Relaxed structures: Ir(111) on Li2CO3(001) (zabuyelite structure)

The metal film is strained to fit the substrate, and the learned potential PET-MAD placed it. DFT then relaxed the substrate's upper half and the film's two nearest planes, with the rest of the film rigid.

The substrate's slab alone (16 C, 32 Li and 48 O atoms), relaxed in r2SCAN+rVV10:
96
Lattice="9.6758 0 0 4.5889 8.5185 0 0 0 29.3117" pbc="T T F"
Li 3.178 2.327 5.521
Li 8.016 2.327 5.521
O 2.502 4.049 5.5
O 7.34 4.049 5.5
Li 5.473 6.586 5.521
Li 10.31 6.586 5.521
O 4.796 8.308 5.5
O 9.634 8.308 5.5
C 0.791 0.899 5.733
C 5.629 0.899 5.733
O 4.988 2.003 5.687
O 9.826 2.003 5.687
C 3.085 5.158 5.733
C 7.923 5.158 5.733
O 7.283 6.263 5.687
O 12.121 6.263 5.687
O 2.057 0.909 6.04
O 6.895 0.909 6.04
O 4.351 5.168 6.04
O 9.19 5.168 6.04
Li 5.601 3.711 6.153
Li 10.439 3.711 6.153
Li 7.896 7.97 6.153
Li 12.734 7.97 6.153
Li 2.318 1.071 8.017
Li 7.156 1.071 8.017
Li 4.613 5.33 8.017
Li 9.451 5.33 8.017
O 5.884 3.892 8.146
O 10.722 3.892 8.146
O 8.179 8.151 8.146
O 13.017 8.151 8.146
O 2.955 2.788 8.451
O 7.793 2.788 8.451
C 2.296 3.88 8.468
C 7.134 3.88 8.468
O 5.249 7.048 8.451
O 10.087 7.048 8.451
C 4.591 8.139 8.468
C 9.429 8.139 8.468
O 0.584 0.723 8.811
O 5.422 0.723 8.811
O 2.879 4.982 8.811
O 7.717 4.982 8.811
Li 4.756 2.534 8.936
Li 9.594 2.534 8.936
Li 7.05 6.793 8.936
Li 11.888 6.793 8.936
Li 0.983 0.893 10.752
Li 5.821 0.893 10.752
Li 3.278 5.152 10.752
Li 8.116 5.152 10.752
O 5.154 2.704 10.878
O 9.992 2.704 10.878
O 7.449 6.963 10.878
O 12.287 6.963 10.878
O 2.785 0.639 11.237
O 7.623 0.639 11.237
C 5.738 3.807 11.22
C 10.575 3.807 11.22
O 5.079 4.898 11.237
O 9.917 4.898 11.237
C 8.032 8.066 11.22
C 12.87 8.066 11.22
O 2.149 3.794 11.544
O 6.987 3.794 11.544
O 4.444 8.053 11.544
O 9.282 8.053 11.544
Li 3.422 2.356 11.672
Li 8.26 2.356 11.672
Li 5.717 6.615 11.672
Li 10.555 6.615 11.672
Li 2.436 3.979 13.531
Li 7.273 3.979 13.531
Li 4.73 8.238 13.531
Li 9.568 8.238 13.531
O 3.689 2.522 13.643
O 8.527 2.522 13.643
O 5.983 6.782 13.643
O 10.821 6.782 13.643
O 5.595 1.427 13.996
O 10.433 1.427 13.996
C 4.954 2.532 13.953
C 9.791 2.532 13.953
O 7.89 5.686 13.996
O 12.728 5.686 13.996
C 7.248 6.791 13.953
C 12.086 6.791 13.953
Li 2.567 1.105 14.166
Li 7.404 1.105 14.166
O 5.537 3.641 14.193
O 10.375 3.641 14.193
Li 4.861 5.364 14.166
Li 9.699 5.364 14.166
O 7.831 7.9 14.193
O 12.669 7.9 14.193

The strained film alone (52 Ir atoms), relaxed in r2SCAN+rVV10:
52
Lattice="9.6758 0 0 4.5889 8.5185 0 0 0 29.3117" pbc="T T F"
Ir 7.166 0.072 16.546
Ir 9.752 0.728 16.546
Ir 2.662 1.383 16.546
Ir 5.248 2.038 16.546
Ir 7.834 2.694 16.546
Ir 10.42 3.349 16.546
Ir 3.33 4.004 16.546
Ir 5.916 4.659 16.546
Ir 8.502 5.315 16.546
Ir 11.088 5.97 16.546
Ir 3.998 6.625 16.546
Ir 6.584 7.28 16.546
Ir 9.169 7.936 16.546
Ir 5.67 0.527 18.726
Ir 8.256 1.182 18.726
Ir 1.166 1.838 18.726
Ir 3.752 2.493 18.726
Ir 6.338 3.148 18.726
Ir 8.924 3.803 18.726
Ir 11.509 4.459 18.726
Ir 4.42 5.114 18.726
Ir 7.005 5.769 18.726
Ir 9.591 6.425 18.726
Ir 12.177 7.08 18.726
Ir 5.087 7.735 18.726
Ir 7.673 8.39 18.726
Ir 1.586 0.324 20.905
Ir 4.172 0.98 20.905
Ir 6.758 1.635 20.905
Ir 9.344 2.29 20.905
Ir 2.254 2.945 20.905
Ir 4.84 3.601 20.905
Ir 7.426 4.256 20.905
Ir 10.011 4.911 20.905
Ir 12.597 5.566 20.905
Ir 5.507 6.222 20.905
Ir 8.093 6.877 20.905
Ir 10.679 7.532 20.905
Ir 13.265 8.188 20.905
Ir 7.175 0.106 23.119
Ir 9.761 0.761 23.119
Ir 2.671 1.416 23.119
Ir 5.256 2.072 23.119
Ir 7.842 2.727 23.119
Ir 10.428 3.382 23.119
Ir 3.338 4.037 23.119
Ir 5.924 4.693 23.119
Ir 8.51 5.348 23.119
Ir 11.096 6.003 23.119
Ir 4.006 6.659 23.119
Ir 6.592 7.314 23.119
Ir 9.178 7.969 23.119
